Relaxed structures: Aem2 Bi2TeO5(100) on F-43m GaAs(100)

2 cells of Bi2TeO5(100) on 6 of GaAs(100), with [001] along [001]; the film is strained by +3.1% and +2.8% in the plane and −2.8% along its normal. The learned potential PET-MAD placed the film on the substrate, for up to three pairs of terminations. DFT then relaxed up to 6 Å on each side of the interface, with the rest of the substrate held and the rest of the film rigid, and the same atoms of each slab alone.

The interface (48 As, 32 Bi, 48 Ga, 80 O and 16 Te atoms), relaxed in r2SCAN+rVV10:
224
Lattice="3.9949 3.9949 0 -11.9848 11.9848 0 0 0 57.6" pbc="T T F"
Ga 0.001 -0.001 7.213
Ga -3.994 3.994 7.213
Ga -7.989 7.989 7.213
As -0.006 2.286 7.308
As -0.003 5.702 7.308
As -4.001 6.281 7.308
As -3.998 9.697 7.308
As -7.996 10.276 7.308
As -7.993 13.692 7.308
Ga 1.994 1.995 8.815
Ga -2.001 5.99 8.815
Ga 1.993 5.991 8.814
Ga -5.996 9.985 8.815
Ga -2.002 9.986 8.814
Ga -5.997 13.981 8.814
As -2 3.992 10.263
As 1.999 3.991 10.262
As -5.995 7.987 10.263
As -1.996 7.986 10.262
As -9.99 11.982 10.263
As -5.991 11.981 10.262
Ga 0 0 11.67
Ga -3.995 3.995 11.67
Ga 0 3.995 11.67
Ga -7.99 7.99 11.67
Ga -3.995 7.99 11.67
Ga -7.99 11.985 11.67
As 0 1.998 13.083
As -3.995 5.992 13.083
As 0 5.992 13.083
As -7.99 9.987 13.083
As -3.995 9.987 13.083
As -7.99 13.982 13.083
Ga -1.997 1.998 14.495
Ga 1.997 1.997 14.495
Ga -5.992 5.992 14.495
Ga -1.997 5.992 14.495
Ga -9.987 9.987 14.495
Ga -5.992 9.987 14.495
As -1.997 3.995 15.908
As 1.997 3.995 15.908
As -5.992 7.99 15.908
As -1.997 7.99 15.908
As -9.987 11.985 15.908
As -5.992 11.985 15.908
Ga 0 0 17.32
Ga -3.995 3.995 17.32
Ga 0 3.995 17.32
Ga -7.99 7.99 17.32
Ga -3.995 7.99 17.32
Ga -7.99 11.985 17.32
As 0 1.998 18.733
As -3.995 5.992 18.733
As 0 5.992 18.733
As -7.99 9.987 18.733
As -3.995 9.987 18.733
As -7.99 13.982 18.733
Ga -1.997 1.998 20.145
Ga 1.998 1.998 20.145
Ga -5.992 5.992 20.145
Ga -1.997 5.992 20.145
Ga -9.987 9.987 20.145
Ga -5.992 9.987 20.145
As -1.997 3.995 21.557
As 1.997 3.995 21.557
As -5.992 7.99 21.557
As -1.997 7.99 21.557
As -9.987 11.985 21.557
As -5.992 11.985 21.557
Ga -3.998 3.999 22.973
Ga 0.003 4.012 22.954
Ga -7.991 7.992 22.988
Ga -4.001 7.978 22.976
Ga -7.988 11.988 22.958
Ga -7.987 15.968 22.973
As 0.01 2.017 24.342
As -4.017 5.984 24.405
As 0.009 5.996 24.379
As -7.987 10.013 24.386
As -4.04 9.972 24.394
As -7.964 13.963 24.379
Ga -1.963 2.002 25.776
Ga 1.997 2.04 25.756
Ga -1.987 5.967 25.798
Ga -2.06 9.937 25.811
Ga -9.961 10 25.824
Ga -6.026 10.023 25.851
As 2.362 3.998 27.211
As -2.17 3.979 27.302
As -6.344 7.989 27.268
As -1.824 7.954 27.315
As -10.242 12.015 27.278
As -5.751 12.017 27.342
Ga 0.115 4.14 27.837
Ga -4.115 7.554 27.768
Ga -8.015 12.409 27.881
O -4.22 6.32 29.272
O -8.132 13.499 29.492
O 0.391 4.451 29.755
Bi 1.178 1.835 30.089
Te -2.482 6.085 30.064
Te -6.528 9.842 30.179
Bi -2.621 9.966 30.204
Te -6.445 14.061 30.233
Te 1.22 6.109 30.308
O -0.993 1.627 30.729
O -6.351 8.087 30.83
O -4.829 10.342 30.858
O -10.883 11.774 30.933
O -2.63 7.67 31.083
O -2.9 4.847 31.389
O -7.676 10.287 31.577
O -6.679 13.222 31.869
O 1.847 2.39 31.97
O 0.598 5.934 32.032
O -5.896 6.017 32.156
Bi -4.855 7.776 32.936
Bi 3.094 3.847 32.998
Bi -0.7 8.131 33.088
Bi -8.628 12.133 33.107
Bi -0.687 4.06 33.191
Bi -4.678 12.058 33.152
O -6.617 8.236 34.096
O 1.337 4.167 34.203
O -4.376 6.086 34.194
O -8.44 14.09 34.183
O -2.835 3.859 34.339
O -6.83 11.849 34.339
O -0.836 5.86 34.352
O -8.826 9.855 34.352
O -2.416 8.087 34.533
O -10.406 12.082 34.533
O -0.629 2.285 34.559
O -4.624 10.275 34.559
Bi -2.632 6.107 35.58
Bi 1.357 6.058 35.568
Bi -6.633 10.053 35.568
Bi -6.627 14.097 35.58
Bi 1.181 1.904 35.699
Bi -2.814 9.894 35.699
O -0.176 0.482 36.629
O -4.171 8.472 36.629
O -0.762 6.92 37.039
O -8.752 10.915 37.039
O -1.862 3.932 37.091
O -5.857 11.922 37.091
O 1.035 3.841 37.624
O -4.837 5.718 37.641
O -6.955 7.836 37.624
O -8.832 13.708 37.641
Te -0.635 4.04 38.496
Bi 3.277 3.961 38.549
Bi -4.712 7.956 38.549
Te -0.633 8.061 38.507
Te -4.63 12.03 38.496
Te -8.623 12.056 38.507
O -0.742 2.282 39.168
O -2.425 7.932 39.15
O -4.737 10.272 39.168
O -10.415 11.927 39.15
O 1.253 4.277 40.725
O -4.422 5.94 40.734
O -6.736 8.272 40.725
O -8.417 13.93 40.734
Bi 1.281 1.958 41.332
Bi -2.714 9.948 41.332
Te 1.373 6.033 41.398
Te -2.633 6.068 41.382
Te -6.617 10.028 41.398
Te -6.628 14.057 41.382
O -0.949 1.847 42.264
O -2.841 7.719 42.25
O -4.944 9.837 42.264
O -10.831 11.714 42.25
O -2.755 4.924 42.849
O 0.152 5.934 42.809
O -7.838 9.929 42.809
O -6.75 12.914 42.849
O 1.824 2.477 43.251
O -6.166 6.472 43.251
Bi 3.178 3.902 44.181
Bi -4.812 7.897 44.181
Bi -0.642 4.064 44.326
Bi -0.633 8.11 44.31
Bi -8.623 12.105 44.31
Bi -4.637 12.054 44.326
O 1.373 4.287 45.328
O -6.617 8.282 45.328
O -4.407 6.096 45.35
O -8.402 14.086 45.35
O -2.835 3.859 45.538
O -6.83 11.849 45.538
O -0.836 5.86 45.551
O -8.826 9.855 45.551
O -2.416 8.087 45.732
O -10.406 12.082 45.732
O -0.629 2.285 45.758
O -4.624 10.275 45.758
Bi -2.628 6.109 46.777
Bi 1.364 6.068 46.767
Bi -6.626 10.063 46.767
Bi -6.623 14.099 46.777
Bi 1.198 1.914 46.876
Bi -2.797 9.904 46.876
O -0.168 0.492 47.841
O -4.163 8.482 47.841
O -1.81 3.959 48.229
O -0.752 6.922 48.208
O -8.742 10.917 48.208
O -5.805 11.948 48.229
O 0.992 3.856 48.812
O -4.834 5.708 48.841
O -6.998 7.851 48.812
O -8.829 13.698 48.841
Te -0.662 3.977 49.702
Te -0.719 8.036 49.706
Te -8.709 12.031 49.706
Te -4.657 11.967 49.702
Bi 3.337 4.029 49.765
Bi -4.653 8.024 49.765
O -0.897 2.209 50.305
O -2.485 7.791 50.319
O -4.892 10.199 50.305
O -10.474 11.786 50.319

The strained slab of Aem2 Bi2TeO5(100) alone (32 Bi, 80 O and 16 Te atoms), relaxed in r2SCAN+rVV10:
128
Lattice="3.9949 3.9949 0 -11.9848 11.9848 0 0 0 34.56" pbc="T T F"
O -4.486 5.809 6.938
O -8.481 13.8 6.937
O 1.148 4.219 6.96
O -6.841 8.214 6.959
Bi 1.331 2.042 7.482
Te -2.726 6.047 7.53
Te 1.342 5.989 7.54
Te -6.648 9.985 7.54
Bi -2.664 10.033 7.483
Te -6.72 14.036 7.529
O -0.995 1.916 8.408
O -2.841 7.705 8.392
O -4.99 9.906 8.409
O -10.829 11.698 8.393
O -2.753 4.929 9.013
O 0.215 5.951 9.015
O -7.775 9.946 9.015
O -6.748 12.916 9.011
O 1.812 2.477 9.408
O -6.178 6.472 9.408
Bi 3.181 3.905 10.362
Bi -4.809 7.9 10.362
Bi -0.642 4.069 10.466
Bi -0.644 8.102 10.452
Bi -8.634 12.097 10.452
Bi -4.637 12.059 10.466
O 1.365 4.277 11.49
O -4.411 6.091 11.489
O -6.625 8.272 11.49
O -8.405 14.081 11.489
O -2.844 3.864 11.674
O -0.846 5.865 11.687
O -8.835 9.86 11.687
O -6.839 11.854 11.674
O -0.638 2.29 11.893
O -2.426 8.092 11.868
O -4.633 10.28 11.893
O -10.416 12.087 11.868
Bi -2.642 6.112 12.915
Bi 1.348 6.063 12.903
Bi -6.642 10.058 12.903
Bi -6.637 14.102 12.915
Bi 1.171 1.909 13.034
Bi -2.824 9.899 13.034
O -0.186 0.488 13.964
O -4.181 8.477 13.964
O -1.872 3.937 14.426
O -0.772 6.925 14.374
O -8.762 10.92 14.374
O -5.867 11.927 14.426
O 1.025 3.846 14.959
O -4.846 5.723 14.976
O -6.965 7.841 14.959
O -8.841 13.713 14.976
Te -0.645 4.046 15.831
Te -0.642 8.066 15.842
Te -4.64 12.036 15.831
Te -8.632 12.061 15.842
Bi 3.268 3.966 15.884
Bi -4.722 7.961 15.884
O -0.752 2.287 16.503
O -2.434 7.937 16.485
O -4.747 10.277 16.503
O -10.424 11.932 16.485
O 1.244 4.283 18.06
O -4.432 5.946 18.069
O -6.746 8.277 18.06
O -8.427 13.935 18.069
Bi 1.272 1.963 18.667
Te 1.363 6.038 18.733
Te -2.643 6.073 18.717
Te -6.626 10.033 18.733
Bi -2.723 9.953 18.667
Te -6.638 14.063 18.717
O -0.959 1.852 19.599
O -2.85 7.724 19.585
O -4.954 9.842 19.599
O -10.84 11.719 19.585
O 0.142 5.94 20.144
O -7.848 9.934 20.144
O -2.765 4.929 20.184
O -6.76 12.919 20.184
O 1.814 2.482 20.586
O -6.176 6.477 20.586
Bi 3.168 3.907 21.516
Bi -4.821 7.902 21.516
Bi -0.643 8.116 21.645
Bi -8.633 12.11 21.645
Bi -0.652 4.069 21.661
Bi -4.647 12.059 21.661
O 1.364 4.292 22.663
O -4.416 6.101 22.685
O -6.626 8.287 22.663
O -8.411 14.091 22.685
O -2.844 3.864 22.873
O -0.846 5.865 22.886
O -8.835 9.86 22.886
O -6.839 11.854 22.873
O -0.638 2.29 23.093
O -2.426 8.092 23.067
O -4.633 10.28 23.093
O -10.416 12.087 23.067
Bi -2.638 6.114 24.112
Bi 1.354 6.073 24.102
Bi -6.636 10.068 24.102
Bi -6.633 14.104 24.112
Bi 1.188 1.919 24.211
Bi -2.807 9.909 24.211
O -0.178 0.497 25.176
O -4.173 8.487 25.176
O -0.762 6.927 25.543
O -8.752 10.922 25.543
O -1.82 3.964 25.564
O -5.814 11.954 25.564
O 0.983 3.861 26.147
O -7.007 7.856 26.147
O -4.844 5.713 26.176
O -8.839 13.703 26.176
Te -0.671 3.982 27.037
Te -0.729 8.041 27.041
Te -8.719 12.036 27.041
Te -4.666 11.972 27.037
Bi 3.327 4.034 27.1
Bi -4.663 8.029 27.1
O -0.906 2.214 27.64
O -4.901 10.204 27.64
O -2.494 7.796 27.654
O -10.484 11.791 27.654

The interface (48 As, 32 Bi, 48 Ga, 80 O and 16 Te atoms), relaxed in r2SCAN+rVV10:
224
Lattice="3.9949 3.9949 0 -11.9848 11.9848 0 0 0 60.48" pbc="T T F"
As 0.002 5.972 7.496
As -3.992 9.967 7.496
As -7.987 13.962 7.496
Ga -1.498 5.989 9.281
Ga 1.494 5.989 9.288
Ga -5.493 9.984 9.281
Ga -2.501 9.984 9.288
Ga -9.488 13.979 9.281
Ga -6.496 13.979 9.288
As -1.998 3.994 10.607
As 1.998 3.991 10.609
As -5.993 7.989 10.607
As -1.997 7.986 10.609
As -9.988 11.984 10.607
As -5.991 11.981 10.609
Ga 0 0.022 12.041
Ga -3.995 4.017 12.041
Ga -0.001 3.974 12.04
Ga -7.99 8.011 12.041
Ga -3.996 7.969 12.04
Ga -7.991 11.964 12.04
As 0 1.998 13.455
As -3.995 5.992 13.455
As 0 5.992 13.455
As -7.99 9.987 13.455
As -3.995 9.987 13.455
As -7.99 13.982 13.455
Ga -1.997 1.998 14.868
Ga 1.997 1.997 14.868
Ga -5.992 5.992 14.868
Ga -1.997 5.992 14.868
Ga -9.987 9.987 14.868
Ga -5.992 9.987 14.868
As -1.997 3.995 16.28
As 1.997 3.995 16.28
As -5.992 7.99 16.28
As -1.997 7.99 16.28
As -9.987 11.985 16.28
As -5.992 11.985 16.28
Ga 0 0 17.693
Ga -3.995 3.995 17.693
Ga 0 3.995 17.693
Ga -7.99 7.99 17.693
Ga -3.995 7.99 17.693
Ga -7.99 11.985 17.693
As 0 1.998 19.105
As -3.995 5.992 19.105
As 0 5.992 19.105
As -7.99 9.987 19.105
As -3.995 9.987 19.105
As -7.99 13.982 19.105
Ga -1.997 1.998 20.517
Ga 1.998 1.998 20.517
Ga -5.992 5.992 20.517
Ga -1.997 5.992 20.517
Ga -9.987 9.987 20.517
Ga -5.992 9.987 20.517
As -1.997 3.995 21.93
As 1.997 3.995 21.93
As -5.992 7.99 21.93
As -1.997 7.99 21.93
As -9.987 11.985 21.93
As -5.992 11.985 21.93
Ga 0 0 23.342
Ga -3.995 3.995 23.342
Ga 0 3.995 23.342
Ga -7.99 7.99 23.342
Ga -3.995 7.99 23.342
Ga -7.99 11.985 23.342
As -3.944 6 24.75
As -8.038 9.969 24.746
As -0.001 1.991 24.786
As 0.009 6.006 24.764
As -3.977 9.98 24.758
As -7.98 13.971 24.752
Ga -6.031 9.896 26.125
Ga -2.019 2.021 26.201
Ga -5.931 6.034 26.162
Ga -1.955 6.1 26.206
Ga -9.953 13.901 26.167
Ga -6.028 13.891 26.216
As 2.024 3.946 27.575
As -1.962 4.08 27.63
As -5.958 7.97 27.617
As -5.964 11.838 27.582
As -2.006 8.094 27.674
As -9.901 11.902 27.656
Ga -3.972 4.822 28.796
Ga 0.046 0.431 28.864
Ga 0.034 3.52 28.908
Ga -7.868 11.06 28.871
Ga -3.964 11.441 29.036
Ga -4.023 8.689 29.107
As -8.258 9.415 30.535
As -0.255 1.96 30.625
As -4.283 6.502 30.575
O -2.898 6.353 31.732
O -0.29 4.541 32.349
O -4.352 11.138 32.512
O -7.253 13.733 32.504
Bi -2.474 3.979 32.585
Te -6.596 7.813 32.598
Te -10.486 11.457 32.653
Te 1.502 4.188 32.776
Te -2.439 8.336 32.751
Bi -6.565 11.648 32.82
O -0.775 7.769 33.373
O 1.813 5.92 33.516
O -8.86 11.191 33.572
O -6.17 6.226 33.703
O -6.706 9.083 33.973
O -11.51 11.932 34.131
O -3.454 7.813 34.208
O 1.284 3.32 34.401
O -2.261 4.641 34.523
O -6.087 12.234 34.731
Bi -0.611 5.705 35.499
Bi -0.411 1.913 35.635
Bi -4.268 5.859 35.587
Bi -8.591 9.643 35.561
Bi -4.442 9.821 35.692
Bi -8.372 13.889 35.653
O -0.322 3.944 36.701
O -2.342 6.136 36.687
O -4.201 11.843 36.72
O -6.451 14.124 36.683
O 3.379 3.705 36.843
O -4.611 7.7 36.843
O 1.386 1.709 36.856
O -2.609 9.698 36.856
O -0.382 8.118 37.037
O -8.372 12.113 37.037
O 1.806 5.911 37.063
O -6.184 9.906 37.063
Bi 1.583 3.902 38.072
Bi -6.407 7.897 38.072
Bi -2.362 7.902 38.084
Bi -10.352 11.897 38.084
Bi -2.571 3.726 38.203
Bi -6.566 11.716 38.203
O 0.003 6.363 39.133
O -7.987 10.358 39.133
O -5.544 5.777 39.544
O -9.539 13.767 39.544
O -0.542 0.683 39.595
O -4.537 8.672 39.595
O -0.633 3.579 40.129
O -2.751 5.698 40.145
O -4.628 11.569 40.129
O -6.746 13.688 40.145
Te -0.434 1.91 41.001
Te -4.404 5.907 41.011
Te -4.429 9.899 41.001
Te -8.399 13.897 41.011
Bi -0.513 5.822 41.053
Bi -8.503 9.817 41.053
O 1.803 5.797 41.672
O -0.537 8.11 41.654
O -6.187 9.792 41.672
O -8.527 12.105 41.654
O -0.197 3.798 43.229
O -2.529 6.112 43.238
O -4.192 11.788 43.229
O -6.524 14.102 43.238
Bi -2.517 3.826 43.837
Bi -6.511 11.816 43.837
Te 1.559 3.918 43.903
Te -6.431 7.913 43.903
Te -2.402 7.901 43.886
Te -10.392 11.896 43.886
O 1.367 5.59 44.769
O -0.751 7.694 44.755
O -6.623 9.585 44.769
O -8.741 11.689 44.755
O 1.46 2.696 45.313
O -6.53 6.691 45.313
O -3.545 7.779 45.353
O -11.535 11.774 45.353
O -1.998 4.369 45.756
O -5.993 12.358 45.756
Bi -0.572 5.723 46.686
Bi -8.562 9.718 46.686
Bi -0.41 1.902 46.831
Bi -4.354 5.906 46.814
Bi -4.405 9.892 46.831
Bi -8.349 13.896 46.814
O -0.187 3.918 47.832
O -4.182 11.908 47.832
O -2.373 6.128 47.855
O -6.368 14.118 47.855
O 3.379 3.705 48.042
O -4.611 7.7 48.042
O 1.386 1.709 48.056
O -2.609 9.698 48.056
O -0.382 8.118 48.237
O -8.372 12.113 48.237
O 1.806 5.911 48.262
O -6.184 9.906 48.262
Bi 1.593 3.909 49.271
Bi -6.397 7.904 49.271
Bi -2.361 7.906 49.281
Bi -10.351 11.901 49.281
Bi -2.56 3.743 49.381
Bi -6.555 11.733 49.381
O 0.013 6.371 50.345
O -7.977 10.366 50.345
O -0.516 0.735 50.734
O -5.543 5.788 50.712
O -4.511 8.725 50.734
O -9.538 13.778 50.712
O -0.619 3.537 51.316
O -2.761 5.7 51.346
O -4.613 11.527 51.316
O -6.756 13.69 51.346
Te -0.498 1.883 52.206
Te -4.428 5.82 52.211
Te -4.493 9.873 52.206
Te -8.423 13.81 52.211
Bi -0.446 5.881 52.269
Bi -8.436 9.876 52.269
O 1.729 5.643 52.81
O -0.678 8.05 52.824
O -6.261 9.638 52.81
O -8.668 12.045 52.824
